Relaxed structures: amorphous As41Sb20Te30Se9

A learned potential made each cell by melting and quenching, and DFT then relaxed it at 0 K.

A cell of the glass, with its volume free (As40Sb20Se9Te29), relaxed in r2SCAN+rVV10:
98
Lattice="14.4339 0 0 0 14.4339 0 0 0 14.4339" pbc="T T T"
Se 8.633 12.09 0.434
As 5.064 11.508 0.486
As 13.987 4.681 0.592
Te 12.224 14.203 0.69
Se 7.725 3.497 0.768
Te 1.877 0.768 0.942
As 3.231 9.875 0.966
As 1.943 4.998 1.112
Sb 8.559 0.113 1.242
Sb 7.959 6.09 1.345
Sb 12.741 6.836 1.609
As 10.964 3.471 1.962
Sb 0.361 12.808 2.091
As 13.394 2.964 2.253
Te 5.135 5.967 2.349
Te 7.65 9.329 2.58
Sb 4.401 0.028 2.784
As 4.69 2.69 2.859
Sb 2.026 2.879 2.854
As 10.69 14.028 2.873
Sb 4.689 8.726 2.984
Te 12.892 10.511 2.974
Te 1.67 7.393 3.215
As 11.29 5.465 3.449
Te 2.676 11.455 3.626
Te 7.141 14.272 3.745
As 10.608 1.889 3.809
As 13.436 4.471 4.234
Te 14.193 14.351 4.378
As 2.218 5.328 4.847
Sb 8.259 2.691 4.974
Sb 8.238 8.049 5.03
Sb 0.735 9.464 5.023
Sb 12.332 12.211 5.181
As 5.113 2.963 5.26
Sb 2.988 13.816 5.323
Sb 4.84 5.653 5.441
As 6.572 11.33 5.378
Sb 12.384 2.479 5.81
As 9.434 13.724 6.005
Te 13.124 7.616 6.164
Te 10.113 9.897 6.248
Se 6.238 9.057 6.288
Te 2.805 2.402 6.378
Te 10.245 4.248 6.557
As 7.828 0.936 6.962
Te 2.717 8.631 7.005
Se 14.15 11.396 7.006
Te 5.048 12.684 7.013
As 8.367 11.73 7.054
Sb 1.391 6.18 7.304
Te 11.291 14.166 7.807
Se 0.368 0.304 8.183
As 13.11 9.453 8.165
Te 3.804 4.784 8.301
As 9.399 1.872 8.627
Te 14.154 2.801 8.563
As 2.712 0.061 8.834
Te 7.266 3.632 9.115
Te 11.049 7.405 9.451
Te 2.242 12.01 9.535
As 7.59 8.336 9.675
As 5.127 8.881 9.702
As 12.798 5.45 9.803
Se 0.594 8.857 9.783
As 6.269 1.346 10.031
As 10.909 11.034 9.982
As 8.484 0.309 10.381
As 12.449 1.877 10.432
As 8.475 10.523 10.53
As 11.033 3.921 10.592
Te 4.174 6.591 10.55
Sb 14.16 12.741 10.595
Se 2.71 1.183 10.958
Te 6.01 12.406 11.347
As 11.563 9.074 11.411
As 0.865 3.794 11.554
As 8.452 7.149 11.727
As 4.215 10.025 11.733
Se 10.887 12.697 11.752
As 5.664 2.491 12.093
As 0.929 0.129 12.234
As 13.629 5.55 12.184
Se 9.418 1.426 12.326
Sb 0.071 8.722 12.398
As 13.82 2.05 12.508
Sb 8.008 3.668 12.574
As 9.375 9.317 12.552
As 11.731 4.212 13.03
As 6.224 10.346 13.058
Sb 3.908 13.221 13.145
Te 0.132 11.41 13.178
Te 2.814 4.045 13.277
Te 2.992 8.104 13.339
Te 6.477 6.79 13.449
Te 10.705 6.521 13.945
Te 5.655 0.818 14.13
Sb 11.15 11.666 14.194

A cell of the glass, with its volume free (As42Sb20Se9Te31), relaxed in r2SCAN+rVV10:
102
Lattice="14.6257 0 0 0 14.6257 0 0 0 14.6257" pbc="T T T"
Sb 4.62 11.424 0.029
As 8.878 5.779 0.061
Sb 8.435 8.395 0.407
Te 2.064 12.667 0.356
Te 11.926 3.439 0.66
As 9.942 0.496 1.013
As 13.966 9.298 1.012
Te 7.437 1.223 1.118
Te 13.083 13.424 1.119
Te 3.561 5.547 1.364
As 10.991 5.871 1.386
Te 0.286 2.538 1.452
Se 1.696 9.306 1.732
Te 2.921 1.325 1.82
Sb 7.39 4.891 2.19
Te 8.044 11.876 2.401
Te 10.588 8.897 2.538
As 13.761 11.328 2.529
Sb 5.875 13.683 2.467
Te 4.655 10.632 2.731
As 1.723 11.522 2.73
As 4.156 3.423 2.902
Te 14.168 6.293 2.853
Te 6.749 7.551 2.898
Sb 10.019 13.718 3.324
As 9.828 4.886 3.372
Sb 2.188 6.784 3.541
Sb 13.577 1.334 3.791
Sb 13.322 8.636 4.33
Sb 8.469 1.424 4.376
As 2.268 4.047 4.374
Sb 9.251 7.305 4.478
Te 12.564 3.605 4.922
As 6.51 14.336 4.992
As 1.268 1.701 5.059
As 2.786 14.335 5.064
As 4.686 1.346 5.251
Se 1.112 9.489 5.42
Se 7.201 4.481 5.502
Te 7.634 10.362 5.614
As 13.14 12.324 5.58
As 11.284 10.733 5.818
As 9.397 12.316 6.018
Se 4.897 7.854 6.105
Te 12.045 7.067 6.306
As 3.388 4.491 6.508
Te 4.428 11.963 6.485
Te 12.007 14.467 6.541
Se 9.079 1.426 6.966
Se 1.645 6.044 7.053
Sb 0.504 11.394 7.08
Sb 9.224 4.02 7.316
As 0.734 1.759 7.447
Sb 5.95 5.834 7.429
As 2.991 13.891 7.562
As 4.67 1.115 7.738
Sb 13.958 4.08 7.738
Sb 3.096 8.157 8.006
Sb 11.356 9.337 8.12
As 2.885 2.772 8.222
Se 8.177 7.054 8.328
As 7.643 10.26 8.272
As 8.398 12.623 8.313
As 5.19 10.532 8.581
Te 13.95 9.786 9.06
Te 11.673 3.209 9.342
Sb 11.527 14.537 9.4
As 7.517 3.791 9.486
Te 11.612 6.117 9.733
Te 14.253 14.043 9.735
Se 4.343 6.783 9.794
Te 10.388 11.927 9.872
As 5.413 12.397 10.215
As 0.633 4.301 10.268
As 7.672 6.07 10.465
As 0.865 6.679 10.867
As 5.681 9.005 10.98
Te 8.88 2.539 11.341
Te 7.336 0.313 11.382
Te 2.982 1.012 11.422
Sb 3.357 3.815 11.449
Te 3.061 12.04 11.369
As 13.247 7.679 11.509
As 3.255 9.409 11.548
Se 6.796 11.179 11.72
As 9.838 6.002 11.769
As 14.403 3.004 12.15
Te 10.027 8.524 12.411
As 12.562 11.543 12.384
Te 11.595 0.522 12.589
Sb 14.077 13.757 12.581
As 12.435 4.32 12.846
Te 14.509 9.861 13.036
Sb 5.226 0.871 13.3
As 1.136 6.332 13.324
Te 5.881 7.62 13.271
Te 5.569 3.63 13.409
As 1.575 3.921 13.554
As 13.296 6.46 13.684
As 9.822 13.493 13.742
As 3.694 8.949 13.996
As 11.405 11.777 14.581

A cell of the glass, with its volume free (As40Sb20Se9Te29), relaxed in r2SCAN+rVV10:
98
Lattice="14.4962 0 0 0 14.4962 0 0 0 14.4962" pbc="T T T"
Te 0.123 0.748 0.03
As 1.24 12.835 0.065
Te 12.176 9.77 0.178
As 6.474 10.148 0.314
As 2.988 10.058 0.393
Te 3.268 3.548 0.835
As 7.055 6.363 0.789
As 13.191 12.1 0.849
As 9.941 11.022 0.987
As 11.013 13.284 1.061
Se 10.201 5.573 1.584
Te 1.744 8.199 1.739
Sb 5.394 1.56 1.798
Te 7.365 13.652 1.766
As 9.44 2.144 1.897
As 7.313 8.498 1.982
As 4.697 10.736 2.028
As 3.861 6.834 2.263
Se 1.656 12.541 2.474
Se 7.421 3.287 2.553
As 14.248 11.023 2.774
Sb 1.881 1.689 2.907
Se 0.259 3.682 2.966
Sb 10.89 7.684 3.047
As 5.216 8.634 3.286
Se 13.2 6.583 3.492
As 9.619 11.339 3.497
As 10.888 13.443 3.543
As 8.866 0.376 3.598
Sb 13.057 2.284 4.382
Te 5.196 13.095 4.69
Se 0.319 0.39 4.824
Te 3.777 2.857 4.806
As 11.283 10.067 4.806
Te 5.973 5.597 4.898
As 10.142 4.331 4.96
Te 3.058 11.259 5.138
As 13.298 11.525 5.088
As 9.564 6.704 5.203
Sb 7.688 3.355 5.465
Te 2.347 6.583 5.644
As 0.415 9.684 5.581
Te 7.22 9.602 5.767
Sb 13.923 7.126 5.915
Te 8.749 12.844 6.213
Sb 3.164 0.473 6.577
As 13.602 3.603 6.662
As 7.006 7.231 6.791
Te 10.533 1.212 6.9
As 2.082 4.388 6.956
Te 11.177 7.357 7.172
Sb 9.874 10.315 7.18
Sb 6.201 12.286 7.312
Sb 11.003 3.905 7.48
As 3.025 12.337 7.5
Sb 13.85 1.135 7.811
As 1.178 9.892 7.926
Sb 4.802 4.706 7.961
As 0.591 12.261 8.031
As 4.861 7.409 8.051
Te 5.626 0.62 8.153
Te 7.631 4.113 8.408
Te 12.082 11.947 8.453
Se 1.872 1.48 8.668
Se 0.718 5.183 8.987
Te 13.85 8.542 9.289
Sb 8.623 6.664 9.61
Sb 10.41 14.413 9.665
As 1.625 7.236 9.908
As 7.964 12.487 9.86
As 6.214 7.843 10.032
Te 12.796 1.419 10.457
Te 5.093 11.391 10.629
Te 4.221 4.12 10.666
Te 12.22 5.468 10.748
Sb 0.839 12.659 10.699
Te 10.244 8.941 10.829
Sb 4.657 14.211 10.771
Sb 12.829 10.982 11.022
Te 8.547 1.675 11.076
Te 2.382 10.381 11.3
As 5.596 6.097 11.699
As 7.197 13.988 11.67
Sb 0.029 4.368 11.943
As 7.967 5.367 11.934
Sb 8.818 11.07 11.962
Te 11.051 12.944 12.31
Te 1.269 6.892 12.473
As 11.082 4.628 12.998
Sb 2.511 1.683 13.321
As 8.243 7.362 13.341
As 4.732 8.923 13.509
Te 6.498 2.187 13.755
As 10.587 6.832 14.082
Se 13.133 4.308 14.214
Te 3.847 13.854 14.27
As 8.597 0.743 14.433
As 4.747 6.666 14.461

A cell of the glass, with its volume free (As42Sb20Se9Te31), relaxed in r2SCAN+rVV10:
102
Lattice="14.6129 0 0 0 14.6129 0 0 0 14.6129" pbc="T T T"
Te 3.381 5.206 0.159
As 14.136 10.912 0.232
Sb 7.841 14.182 0.506
As 13.188 8.717 0.709
Sb 11.24 1.95 0.795
As 8.651 5.952 0.78
Te 7.259 10.466 0.823
As 2.218 0.7 0.879
As 4.742 0.658 0.923
Te 10.828 9.499 0.992
As 11.546 5.653 1.129
As 1.835 10.626 1.098
Te 13.977 2.144 1.318
As 8.207 3.757 1.849
As 13.315 12.616 1.854
As 10.848 12.214 1.98
Te 14.121 5.161 2.147
As 2.134 8.339 2.107
Te 5.295 11.95 2.158
As 5.473 7.511 2.492
Sb 2.464 3.511 2.561
As 10.614 3.825 2.599
As 7.968 7.566 2.611
Te 5.111 2.508 2.741
As 14.441 7.75 2.765
As 8.074 0.488 3.062
As 1.726 11.697 3.361
Te 10.566 0.079 3.654
As 13.932 11.187 3.805
Sb 13.971 0.68 3.899
Se 2.779 5.529 4.203
As 5.204 5.718 4.21
Sb 7.194 12.801 4.189
As 2.462 9.486 4.301
Sb 5.155 9.559 4.259
Te 1.984 1.24 4.653
Sb 11.69 6.783 4.734
Te 8.557 6.083 4.79
Te 12.585 2.635 5.402
Te 14.363 7.833 5.396
Te 4.704 13.25 5.449
Te 10.796 9.356 5.5
Te 13.631 12.791 5.905
As 8.308 8.457 6.161
Sb 0.471 3.654 6.325
Te 5.12 7.359 6.285
As 5.17 3.806 6.835
As 8.06 0.301 6.88
As 1.305 11.692 6.882
Te 8.787 2.844 6.953
Te 8.134 11.498 7.171
Te 11.452 5.472 7.288
Te 4.394 1.471 7.821
As 10.22 14.115 7.772
As 3.108 4.666 7.966
As 13.99 5.592 7.955
Sb 5.401 12.378 8.027
As 0.057 10.028 8.249
Te 2.355 8.7 8.308
Sb 11.056 2.029 8.417
As 6.655 5.068 8.372
Sb 11.498 8.36 8.428
Te 0.489 1.831 8.522
As 8.853 7.778 8.558
Te 2.384 13.211 8.655
As 6.463 0.184 8.821
Se 11.354 11.005 9.07
As 4.583 6.237 9.253
Sb 8.257 10.137 9.697
As 3.11 3.1 9.944
Se 5.882 8.834 9.878
Sb 13.764 3.846 10.002
Te 12.951 13.593 10.224
As 6.729 3.562 10.355
Sb 3.596 10.118 10.449
Sb 9.964 13.675 10.439
As 0.296 10.442 10.685
As 14.602 7.955 10.831
Se 1.389 4.948 10.902
Te 9.917 1.775 11.076
As 4.707 4.653 11.23
Te 11.987 7.775 11.38
Se 8.388 4.935 11.516
Sb 12.364 10.888 11.454
Sb 5.006 14.33 11.557
As 1.49 0.161 11.979
As 3.278 7.866 11.956
Se 7.259 13.279 11.955
Te 13.567 0.74 12.315
Te 8.529 8.545 12.79
Sb 6.203 10.257 12.807
As 1.048 8.052 13.078
Sb 6.912 6.259 13.241
Te 4.76 2.209 13.264
As 2.064 2.115 13.42
Se 4.089 12.707 13.446
Te 11.62 4.207 13.583
Sb 0.841 5.345 13.622
Se 4.517 8.561 13.906
As 1.824 13.318 13.976
Te 8.116 2.307 14.19
Se 10.282 13.297 14.512

A cell of the glass, with its volume free (As40Sb20Se9Te29), relaxed in r2SCAN+rVV10:
98
Lattice="14.3403 0 0 0 14.3403 0 0 0 14.3403" pbc="T T T"
Sb 0.446 1.447 0.383
Te 12.007 1.849 0.391
Se 11.999 5.299 0.371
As 6.413 12.884 0.441
Sb 10.239 7.279 0.524
As 13.912 6.745 0.678
As 3.154 11.37 0.738
As 1.61 5.346 0.811
Sb 5.429 5.623 0.923
Te 13.744 12.523 0.896
As 8.133 5.232 1.127
As 6.573 2.148 1.206
Te 8.997 11.278 1.301
As 5.26 10.237 1.569
Se 4.803 3.426 2.24
Sb 12.138 10.477 2.189
As 8.558 3.125 2.352
As 6.435 0.011 2.482
As 3.845 8.394 2.676
Sb 7.84 8.901 2.715
Te 3.107 0.517 2.785
As 0.964 2.023 2.942
As 2.362 12.292 2.986
Te 0.365 9.579 3.142
Te 9.031 14.28 3.131
Se 5.679 6.878 3.298
Te 10.511 7.771 3.296
Sb 13.684 6.933 3.442
Sb 13.299 0.432 3.941
Te 1.892 5.836 4.157
As 4.459 11.636 4.202
Te 11.671 3.98 4.406
Te 7.441 4.038 4.528
Te 11.226 11.834 4.576
As 3.562 9.454 4.94
As 7.304 9.957 5.129
Se 0.554 13.463 5.535
As 8.39 0.664 5.62
Te 4.536 1.26 5.553
As 7.177 12.786 5.695
As 12.801 2.159 5.971
As 0.751 3.168 6.005
As 9.618 4.098 6.067
Sb 13.639 11.136 6.086
As 5.571 8.509 6.154
As 9.598 6.538 6.428
Te 13.15 7.898 6.372
Te 4.279 5.002 6.628
Sb 4.631 12.803 6.646
Sb 1.962 6.814 6.777
Sb 9.505 9.868 6.776
As 10.137 13.857 7.064
As 2.066 1.44 7.276
As 8.423 12.144 7.715
As 11.625 6.317 7.839
Se 1.725 11.159 7.863
Te 5.775 1.95 8.082
Te 0.468 4.733 8.113
As 7.786 6.704 8.078
Te 5.476 10.149 8.166
Te 12.101 11.682 8.485
Te 14.181 0.521 8.762
Sb 3.272 3.425 8.764
Te 9.134 1.131 8.998
As 0.898 9.245 9.111
As 8.768 8.668 9.204
As 11.203 8.175 9.396
Te 8.45 4.707 9.729
Sb 2.064 13.083 9.772
Sb 6.601 13.839 9.832
Te 4.173 7.427 10.135
Te 12.022 3.625 10.393
As 13.467 10.414 10.392
As 2.607 9.426 10.903
Se 14.18 6.615 11.232
Se 2.657 1.394 11.255
Sb 14.229 1.765 11.33
Sb 10.354 1.656 11.497
Sb 11.504 6.715 11.626
As 0.51 12.007 11.642
Te 4.512 12.167 11.597
Te 12.449 13.715 11.561
As 2.953 5.682 11.675
Te 8.717 12.323 11.696
Se 6.569 1.183 11.851
Sb 8.271 6.323 11.96
Te 5.045 4.188 12.278
Sb 0.841 8.499 12.764
Sb 8.417 9.863 13.22
Te 11.846 9.123 13.346
As 3.325 2.424 13.354
As 1.176 3.71 13.39
Se 8.755 4.195 13.377
As 7.975 14.278 13.366
Te 5.7 9.028 13.609
As 2.872 7.004 13.764
As 4.093 13.383 13.914
As 11.647 13.623 14.136

A cell of the glass, with its volume free (As42Sb20Se9Te31), relaxed in r2SCAN+rVV10:
102
Lattice="14.5794 0 0 0 14.5794 0 0 0 14.5794" pbc="T T T"
Sb 5.774 9.064 0.125
As 11.484 6.341 0.408
Te 7.528 6.799 0.405
Te 9.208 11.64 0.4
Se 1.72 3.596 0.643
As 10.645 2.51 0.652
As 8.158 2.833 0.714
Sb 13.666 3.161 0.694
Te 5.031 12.178 0.725
As 3.429 7.806 0.816
As 7.387 0.466 0.921
As 0.334 6.59 1.253
As 5.253 1.521 1.538
As 12.846 9.537 1.541
As 10.722 8.251 1.792
As 12.96 5.299 2.127
As 4.329 5.97 2.284
As 4.095 14.065 2.421
Sb 11.701 13.379 2.457
As 5.916 9.165 2.796
Te 14.516 13.436 2.816
As 6.613 6.762 2.866
Te 11.203 1.587 3.046
Sb 2.863 9.3 2.982
Te 0.048 8.326 3.249
Te 8.312 10.078 3.42
Te 7.991 0.07 3.47
Te 9.783 4.968 3.587
Te 2.518 1.638 4.018
As 10.837 7.277 4.102
As 5.752 13.329 4.125
As 3.082 6.853 4.253
Te 6.326 3.417 4.73
As 3.733 3.81 4.847
Sb 0.139 3.971 4.896
As 13.106 10.922 4.9
Se 11.266 12.452 5.066
As 8.731 8.096 5.208
Te 2.48 12.198 5.319
As 14.516 12.904 5.387
Se 13.455 1.846 5.768
As 5.02 7.376 5.752
Se 13.046 5.732 5.939
Sb 8.136 11.669 5.884
As 5.502 0.239 6.173
Sb 11.1 4.064 6.324
As 6.439 5.4 6.401
Sb 2.838 0.191 6.521
As 9.702 9.703 6.826
Te 5.739 10.557 6.778
Te 0.98 8.678 6.997
As 3.318 3.243 7.211
Te 9.09 0.876 7.254
As 1.209 4.536 7.299
Te 13 9.73 7.28
Se 9.722 6.102 7.36
As 3.755 6.947 7.854
Sb 14.29 2.422 8.227
As 4.928 4.782 8.293
Sb 5.561 13.154 8.308
Te 2.527 10.405 8.497
Te 8.428 13.174 8.689
Se 12.376 14.012 8.696
Sb 14.558 12.428 8.841
Se 12.118 3.543 8.937
As 8.496 9.412 8.989
Sb 7.9 2.703 9.059
As 7.309 7.206 9.134
Sb 11.521 6.69 9.17
As 5.092 8.398 9.376
Te 5.473 1.378 9.533
As 10.716 9.175 9.979
Te 2.011 14.191 10.079
Te -0.001 7.326 10.616
Te 2.349 3.607 10.691
Se 14.064 11.227 11.074
As 12.101 14.006 11.065
Te 10.068 5.281 11.17
As 8.633 1.351 11.309
Sb 1.686 9.525 11.258
As 10.357 12.237 11.267
Sb 0.459 1.671 11.432
Te 4.205 12.187 11.351
As 7.798 6.594 11.527
As 6.542 4.307 11.649
Te 4.113 7.487 11.627
Te 6.703 10.842 11.595
As 11.083 1.6 11.683
Sb 1.341 5.626 12.43
Te 9.917 8.841 12.434
Te 13.393 4.242 12.665
Sb 8.168 13.007 12.732
As 8.485 3.296 12.828
Sb 11.519 11.092 13.418
Sb 4.663 1.551 13.474
Te 4.934 4.403 13.704
Sb 2.653 12.35 13.77
As 10.62 0.452 13.853
Se 1.522 10.099 14.073
Te 1.883 1.216 14.171
As 13.386 7.876 14.299
Te 12.968 13.962 14.267
